Relaxed structures: P63/mmc SrIn2P2(0001) on I41/amd LuVO4(100)

6 cells of SrIn2P2(0001) on 2 of LuVO4(100), with [1-100] along [010]; the film is strained by +0.5% and −2.4% in the plane and +0.7% along its normal. The learned potential PET-MAD placed the film on the substrate, for up to three pairs of terminations. DFT then relaxed up to 6 Å on each side of the interface, with the rest of the substrate held and the rest of the film rigid, and the same atoms of each slab alone.

The interface (36 In, 24 Lu, 96 O, 36 P, 18 Sr and 24 V atoms), relaxed in r2SCAN+rVV10:
234
Lattice="0 6.9453 0 -12.3897 0 0 0 0 60.48" pbc="T T F"
O -6.549 0.002 7.1
O -0.354 0.002 7.1
O -7.384 3.467 7.101
O -1.189 3.467 7.101
O -8.864 1.289 8.233
O -2.669 1.289 8.233
O -11.266 2.176 8.229
O -5.071 2.176 8.229
O -11.263 4.762 8.228
O -5.068 4.762 8.228
O -8.86 5.65 8.229
O -2.665 5.65 8.229
V -6.215 3.471 8.276
V -0.02 3.471 8.276
V -7.715 6.943 8.278
V -1.52 6.943 8.278
Lu -9.263 3.471 8.436
Lu -3.068 3.471 8.436
Lu -10.863 6.943 8.435
Lu -4.668 6.943 8.435
O -7.255 3.471 9.662
O -1.06 3.471 9.662
O -6.677 6.94 9.664
O -0.482 6.94 9.664
O -9.734 3.472 10.557
O -3.539 3.472 10.557
O -10.394 6.941 10.559
O -4.199 6.941 10.559
Lu -6.213 0.002 11.839
Lu -0.019 0.002 11.839
Lu -7.718 3.473 11.836
Lu -1.523 3.473 11.836
V -9.301 -0.001 11.87
V -3.106 -0.001 11.87
O -8.212 1.303 11.868
O -2.017 1.303 11.868
O -11.914 2.168 11.867
O -5.719 2.168 11.867
V -10.827 3.473 11.868
V -4.633 3.473 11.868
O -11.918 4.775 11.868
O -5.723 4.775 11.868
O -8.216 5.638 11.873
O -2.022 5.638 11.873
O -10.387 0 13.177
O -4.192 0 13.177
O -9.746 3.473 13.177
O -3.551 3.473 13.177
O -6.649 0 14.03
O -0.454 0 14.03
O -7.29 3.473 14.03
O -1.095 3.473 14.03
Lu -10.841 0 15.34
V -7.744 0 15.34
Lu -4.646 0 15.34
V -1.549 0 15.34
O -8.839 1.31 15.34
O -2.644 1.31 15.34
O -11.295 2.163 15.34
O -5.1 2.163 15.34
Lu -9.292 3.473 15.34
V -6.195 3.473 15.34
Lu -3.097 3.473 15.34
V 0 3.473 15.34
O -11.295 4.782 15.34
O -5.1 4.782 15.34
O -8.839 5.636 15.34
O -2.644 5.636 15.34
O -6.649 0 16.649
O -0.454 0 16.649
O -7.29 3.473 16.649
O -1.095 3.473 16.649
O -10.387 0 17.502
O -4.192 0 17.502
O -9.746 3.473 17.502
O -3.551 3.473 17.502
V -9.292 0 18.812
Lu -6.195 0 18.812
V -3.097 0 18.812
Lu 0 0 18.812
O -8.197 1.31 18.812
O -2.002 1.31 18.812
O -11.936 2.163 18.812
O -5.741 2.163 18.812
V -10.841 3.473 18.812
Lu -7.744 3.473 18.812
V -4.646 3.473 18.812
Lu -1.549 3.473 18.812
O -11.936 4.782 18.812
O -5.741 4.782 18.812
O -8.197 5.636 18.812
O -2.002 5.636 18.812
O -10.387 0 20.122
O -4.192 0 20.122
O -9.746 3.473 20.122
O -3.551 3.473 20.122
O -6.649 0 20.975
O -0.454 0 20.975
O -7.29 3.473 20.975
O -1.095 3.473 20.975
Lu -10.828 0.002 22.28
V -7.755 0.003 22.264
Lu -4.635 0.003 22.31
V -1.556 0.001 22.266
O -8.852 1.306 22.287
O -2.657 1.306 22.321
O -11.287 2.169 22.294
O -5.083 2.173 22.319
V -12.38 3.476 22.265
Lu -9.307 3.474 22.28
V -6.189 3.474 22.268
Lu -3.111 3.475 22.311
O -11.283 4.779 22.287
O -5.088 4.778 22.323
O -8.848 5.642 22.294
O -2.662 5.645 22.318
O -6.632 0.011 23.572
O -7.325 3.468 23.559
O -1.115 3.484 23.571
O -0.423 6.941 23.559
O -10.399 0.012 24.493
O -9.739 3.485 24.493
O -4.231 0.011 24.593
O -3.516 3.483 24.596
Lu -12.383 0.009 25.614
Lu -7.756 3.481 25.613
Lu -6.273 0.016 25.652
Lu -1.475 3.489 25.651
V -3.049 0.025 25.848
O -8.229 1.306 25.794
O -1.911 1.319 25.824
O -11.895 2.184 25.768
V -10.782 3.483 25.849
V -4.702 3.498 25.848
O -11.911 4.779 25.794
O -5.839 4.792 25.821
O -8.245 5.656 25.768
V -9.357 0.01 25.85
O -5.825 2.186 25.866
O -1.926 5.659 25.867
O -10.641 0.016 27.104
O -9.5 3.488 27.104
O -3.954 0.078 27.302
O -3.805 3.553 27.307
In -0.84 3.393 28.727
In -6.924 6.866 28.728
In -11.035 0.02 29.189
In -2.994 0.025 29.233
In -9.117 3.492 29.19
In -4.77 3.498 29.235
P -6.953 2.343 29.974
P -0.81 5.816 29.972
P -11.145 2.348 30.195
P -9.008 5.821 30.196
P -2.808 2.314 30.307
P -4.956 5.787 30.307
Sr -9.009 1.191 32.143
Sr -11.145 4.664 32.143
Sr -4.95 1.19 32.179
Sr -0.771 1.19 32.188
Sr -6.993 4.663 32.188
Sr -2.814 4.662 32.179
P -11.109 0.05 34.096
P -6.979 0.05 34.096
P -2.85 0.05 34.096
P -9.044 3.523 34.096
P -4.915 3.523 34.096
P -0.785 3.523 34.096
In -11.11 2.383 35.244
In -6.98 2.383 35.244
In -2.85 2.383 35.244
In -9.044 5.855 35.244
In -4.915 5.855 35.244
In -0.785 5.855 35.244
In -11.109 2.387 38.023
In -6.979 2.387 38.023
In -2.849 2.387 38.023
In -9.043 5.86 38.023
In -4.914 5.86 38.023
In -0.784 5.86 38.023
P -11.108 0.055 39.171
P -6.979 0.055 39.171
P -2.849 0.055 39.171
P -9.043 3.528 39.171
P -4.914 3.528 39.171
P -0.784 3.528 39.171
Sr -9.043 1.205 41.133
Sr -4.914 1.205 41.133
Sr -0.784 1.205 41.133
Sr -11.109 4.677 41.133
Sr -6.979 4.677 41.133
Sr -2.849 4.677 41.133
P -11.108 2.354 43.096
P -6.979 2.354 43.096
P -2.849 2.354 43.096
P -9.043 5.827 43.096
P -4.914 5.827 43.096
P -0.784 5.827 43.096
In -11.109 0.022 44.244
In -6.979 0.022 44.244
In -2.849 0.022 44.244
In -9.044 3.494 44.244
In -4.914 3.494 44.244
In -0.784 3.494 44.244
In -11.109 0.018 47.023
In -6.979 0.018 47.023
In -2.849 0.018 47.023
In -9.044 3.491 47.023
In -4.914 3.491 47.023
In -0.784 3.491 47.023
P -11.109 2.35 48.171
P -6.979 2.35 48.171
P -2.849 2.35 48.171
P -9.044 5.822 48.171
P -4.914 5.822 48.171
P -0.784 5.822 48.171
Sr -9.044 1.212 50.171
Sr -4.914 1.212 50.171
Sr -0.784 1.212 50.171
Sr -11.109 4.684 50.171
Sr -6.979 4.684 50.171
Sr -2.849 4.684 50.171
P -11.109 0.077 52.108
P -6.979 0.077 52.108
P -2.85 0.077 52.108
P -9.044 3.55 52.108
P -4.915 3.55 52.108
P -0.785 3.55 52.108
In -11.11 2.415 53.334
In -6.98 2.415 53.334
In -2.85 2.415 53.334
In -9.045 5.888 53.334
In -4.915 5.888 53.334
In -0.785 5.888 53.334

The strained slab of P63/mmc SrIn2P2(0001) alone (36 In, 36 P and 18 Sr atoms), relaxed in r2SCAN+rVV10:
90
Lattice="0 6.9453 0 -12.3897 0 0 0 0 38.4" pbc="T T F"
In -6.78 6.87 6.708
In -0.963 3.567 6.786
In -2.863 0.002 6.892
In -9.038 3.47 7.882
In -4.893 3.531 7.914
In -11.137 6.896 7.889
P -6.984 2.206 8.412
P -11.192 2.39 8.412
P -8.923 5.884 8.399
P -2.854 2.305 8.509
P -0.811 5.793 8.543
P -4.936 5.885 8.563
Sr -0.87 1.228 10.445
Sr -2.812 4.698 10.446
Sr -4.895 1.148 10.487
Sr -6.955 4.705 10.532
Sr -9.014 1.161 10.56
Sr -11.173 4.635 10.552
P -11.114 0.055 12.458
P -6.984 0.055 12.458
P -2.854 0.055 12.458
P -9.049 3.527 12.458
P -4.919 3.527 12.458
P -0.789 3.527 12.458
In -11.114 2.387 13.606
In -6.984 2.387 13.606
In -2.854 2.387 13.606
In -9.049 5.86 13.606
In -4.919 5.86 13.606
In -0.789 5.86 13.606
In -11.113 2.392 16.385
In -6.983 2.392 16.385
In -2.853 2.392 16.385
In -9.048 5.864 16.385
In -4.918 5.864 16.385
In -0.788 5.864 16.385
P -11.113 0.06 17.533
P -6.983 0.06 17.533
P -2.853 0.06 17.533
P -9.048 3.532 17.533
P -4.918 3.532 17.533
P -0.788 3.532 17.533
Sr -9.048 1.209 19.495
Sr -4.918 1.209 19.495
Sr -0.788 1.209 19.495
Sr -11.113 4.682 19.495
Sr -6.983 4.682 19.495
Sr -2.853 4.682 19.495
P -11.113 2.359 21.458
P -6.983 2.359 21.458
P -2.853 2.359 21.458
P -9.048 5.832 21.458
P -4.918 5.832 21.458
P -0.788 5.832 21.458
In -11.113 0.026 22.606
In -6.983 0.026 22.606
In -2.853 0.026 22.606
In -9.048 3.499 22.606
In -4.918 3.499 22.606
In -0.789 3.499 22.606
In -11.114 0.023 25.385
In -6.984 0.023 25.385
In -2.854 0.023 25.385
In -9.049 3.495 25.385
In -4.919 3.495 25.385
In -0.789 3.495 25.385
P -11.114 2.354 26.533
P -6.984 2.354 26.533
P -2.854 2.354 26.533
P -9.049 5.827 26.533
P -4.919 5.827 26.533
P -0.789 5.827 26.533
Sr -9.049 1.216 28.533
Sr -4.919 1.216 28.533
Sr -0.789 1.216 28.533
Sr -11.114 4.689 28.533
Sr -6.984 4.689 28.533
Sr -2.854 4.689 28.533
P -11.114 0.082 30.471
P -6.984 0.082 30.471
P -2.854 0.082 30.471
P -9.049 3.554 30.471
P -4.919 3.554 30.471
P -0.789 3.554 30.471
In -11.115 2.42 31.696
In -6.985 2.42 31.696
In -2.855 2.42 31.696
In -9.05 5.892 31.696
In -4.92 5.892 31.696
In -0.79 5.892 31.696
